Relaxed surfaces of Ca4Cu (C2/m)

Miller indices refer to the conventional cell with roughly a = 27.5 Å, b = 4.1 Å, c = 6.3 Å, beta = 95.5°. A slab's termination, or an adsorbate's site, needn't be the most stable one. Unless it was free, the lattice is the bulk crystal's, which may come from another functional.

A (100) slab (8 Ca and 2 Cu atoms), relaxed in r2SCAN with the first 4 atoms held:
10
Lattice="4.0606 0 0 0 6.3193 0 0 0 26.5946" pbc="T T F"
Ca 2.03 3.439 10.889
Ca 0 0.283 11.916
Ca 0 3.462 14.34
Ca 2.03 0.285 15.391
Ca 0 3.435 7.633
Ca 2.03 0.279 8.619
Cu 2.03 3.726 16.519
Cu 0 5.029 16.975
Ca 0 2.113 17.941
Ca 2.03 5.263 19.022

A (001) slab (24 Ca and 6 Cu atoms), relaxed in r2SCAN:
30
Lattice="4.0606 0 0 2.0303 14.0595 0 0 0 31.8309" pbc="T T F"
Ca 2.03 2.646 7.828
Ca 4.061 6.139 7.783
Ca 2.03 13.286 8.127
Ca 4.061 9.796 8.622
Cu 2.03 7.72 9.255
Cu 4.061 7.442 10.525
Ca 2.03 5.245 10.826
Ca 4.061 1.847 11.009
Ca 4.061 12.584 11.347
Ca 2.03 9.181 11.873
Ca 4.061 6.669 13.807
Ca 2.03 3.154 14.125
Ca 2.03 13.892 14.422
Ca 4.061 10.504 14.848
Cu 2.03 8.355 15.258
Cu 4.061 8.055 16.573
Ca 2.03 5.906 16.983
Ca 4.061 2.517 17.409
Ca 4.061 13.256 17.706
Ca 2.03 9.741 18.024
Ca 4.061 7.229 19.958
Ca 2.03 3.826 20.484
Ca 4.061 0.503 20.822
Ca 4.061 11.165 21.004
Cu 2.03 8.968 21.306
Cu 4.061 8.69 22.576
Ca 2.03 6.614 23.209
Ca 4.061 3.124 23.704
Ca 2.03 10.271 24.048
Ca 4.061 13.764 24.003

A (201) slab (24 Ca and 6 Cu atoms), relaxed in r2SCAN with the first 14 atoms held:
30
Lattice="4.0606 0 0 2.0303 15.9413 0 0 0 31.6336" pbc="T T F"
Ca 4.061 10.855 13.025
Ca 2.03 4.265 13.059
Ca 2.03 0.376 13.641
Cu 4.061 2.482 14.321
Ca 2.03 7.896 14.657
Ca 2.03 13.267 15.305
Cu 2.03 2.739 15.642
Ca 4.061 4.845 16.322
Ca 4.061 0.957 16.903
Ca 4.061 10.308 16.937
Ca 2.03 7.288 18.608
Ca 4.061 13.879 18.574
Ca 2.03 3.4 19.19
Cu 4.061 5.506 19.87
Ca 2.03 1.221 7.714
Ca 4.061 13.452 8.284
Cu 2.03 15.492 9.016
Ca 2.03 4.936 9.078
Ca 2.03 10.144 9.714
Cu 4.061 15.721 10.309
Ca 4.061 1.934 10.842
Ca 4.061 7.25 11.445
Ca 2.03 13.826 11.428
Ca 2.03 10.935 20.193
Ca 4.061 0.353 20.886
Cu 2.03 5.76 21.12
Ca 4.061 7.829 21.812
Ca 4.061 4.035 22.452
Ca 4.061 13.349 22.495
Ca 2.03 0.952 24.035

A (401) slab (24 Ca and 6 Cu atoms), relaxed in r2SCAN:
30
Lattice="4.0606 0 0 2.0303 19.7598 0 0 0 28.5924" pbc="T T F"
Ca 2.03 8.881 7.784
Ca 2.03 12.761 8.08
Ca 2.03 5.499 9.373
Ca 4.061 15.868 9.439
Cu 4.061 7.661 9.502
Ca 2.03 0.079 10.03
Ca 4.061 10.489 10.602
Cu 2.03 8.278 10.67
Ca 4.061 2.984 11.696
Ca 2.03 13.483 11.952
Ca 4.061 6.869 12.321
Ca 2.03 17.429 12.342
Ca 2.03 9.886 13.713
Cu 4.061 12.113 13.693
Ca 2.03 0.599 13.914
Ca 2.03 4.482 14.679
Cu 2.03 12.727 14.9
Ca 4.061 14.955 14.879
Ca 4.061 7.411 16.251
Ca 2.03 17.971 16.271
Ca 4.061 11.358 16.64
Ca 4.061 2.097 16.896
Cu 4.061 16.562 17.923
Ca 2.03 14.351 17.991
Ca 2.03 5.002 18.563
Cu 2.03 17.179 19.09
Ca 2.03 8.973 19.153
Ca 4.061 19.341 19.22
Ca 4.061 12.079 20.512
Ca 4.061 15.959 20.808
